Relaxed structures from a DFT study of interstitial B at the Σ3 (111)[1-10] symmetric tilt grain boundary in CsCl-type RuAl

They can include metastable forms and reference structures, such as a clean host or a free molecule. Learned potentials proposed many of the starting structures, and made any amorphous part.

A slab (Al56BRu56, net moment 3.9 μB), relaxed in r2SCAN with the first 20 atoms held:
113
Lattice="8.4373 0 0 4.2186 7.3069 0 0 0 36.33" pbc="T T F"
Al 2.105 2.441 15.773
Al 6.323 2.441 15.773
Al 4.214 6.095 15.773
Al 8.433 6.095 15.773
Ru 2.105 0.006 16.574
Ru 6.323 0.006 16.574
Ru 4.214 3.659 16.574
Ru 8.433 3.659 16.574
Al 4.214 1.224 17.731
Al 8.433 1.224 17.731
Al 6.323 4.877 17.731
Al 10.542 4.877 17.731
Ru 2.105 0.006 18.892
Ru 6.323 0.006 18.892
Ru 4.214 3.659 18.892
Ru 8.433 3.659 18.892
Al 2.105 2.441 19.678
Al 6.323 2.441 19.678
Al 4.214 6.095 19.678
Al 8.433 6.095 19.678
B 2.109 2.436 6.178
Ru 3.951 3.511 6.346
Ru 8.704 3.51 6.345
Ru 2.11 0.305 6.35
Ru 6.328 0.011 6.543
Al 6.327 4.875 7.131
Al 4.165 1.257 7.293
Al 8.49 1.256 7.292
Al 10.545 4.822 7.296
Ru 6.328 2.399 7.898
Ru 4.183 6.119 7.897
Ru 8.47 6.119 7.898
Ru 2.108 2.444 8.235
Al 4.245 3.678 8.872
Al 8.409 3.679 8.873
Al 6.327 7.284 8.877
Al 6.327 0.007 9.006
Ru 6.327 4.878 9.71
Ru 4.217 1.228 9.815
Ru 8.436 1.228 9.814
Ru 10.546 4.878 9.817
Al 6.326 2.46 10.588
Al 4.232 6.09 10.586
Al 8.421 6.089 10.586
Al 2.107 2.442 10.743
Ru 6.326 0.007 11.496
Ru 4.225 3.666 11.46
Ru 8.426 3.666 11.46
Ru 6.326 7.303 11.462
Al 4.211 1.228 12.41
Al 8.44 1.228 12.409
Al 6.325 4.878 12.361
Al 10.544 4.872 12.411
Ru 6.325 2.443 13.234
Ru 4.216 6.096 13.234
Ru 8.434 6.096 13.234
Ru 2.106 2.443 13.27
Al 6.325 0.007 13.989
Al 4.224 3.665 13.972
Al 8.426 3.665 13.972
Al 6.325 7.305 13.972
Ru 4.215 1.224 15.107
Ru 8.432 1.224 15.108
Ru 6.324 4.878 15.101
Ru 10.543 4.879 15.108
Ru 4.214 1.224 20.355
Ru 8.433 1.224 20.355
Ru 6.324 4.877 20.354
Ru 10.542 4.877 20.355
Al 2.105 0.005 21.484
Al 6.323 0.005 21.483
Al 4.214 3.659 21.484
Al 8.433 3.659 21.484
Ru 2.105 2.441 22.214
Ru 6.323 2.441 22.214
Ru 4.214 6.095 22.214
Ru 8.433 6.095 22.214
Al 4.214 1.224 23.081
Al 8.433 1.224 23.081
Al 6.323 4.877 23.081
Al 10.542 4.877 23.081
Ru 2.105 0.006 23.98
Ru 6.323 0.006 23.98
Ru 4.214 3.659 23.98
Ru 8.433 3.659 23.98
Al 2.105 2.441 24.809
Al 6.323 2.441 24.809
Al 4.214 6.094 24.809
Al 8.433 6.094 24.809
Ru 4.214 1.222 25.696
Ru 8.433 1.222 25.696
Ru 6.323 4.876 25.696
Ru 10.542 4.876 25.696
Al 2.105 0.004 26.571
Al 6.323 0.004 26.571
Al 4.214 3.658 26.571
Al 8.433 3.658 26.571
Ru 2.105 2.439 27.387
Ru 6.323 2.439 27.387
Ru 4.214 6.093 27.387
Ru 8.433 6.093 27.387
Al 4.214 1.222 28.251
Al 8.433 1.222 28.251
Al 6.323 4.875 28.251
Al 10.542 4.875 28.251
Ru 2.105 0.004 29.178
Ru 6.323 0.004 29.178
Ru 4.214 3.657 29.178
Ru 8.433 3.657 29.178
Al 2.105 2.438 29.837
Al 6.323 2.438 29.837
Al 4.214 6.091 29.837
Al 8.432 6.091 29.837
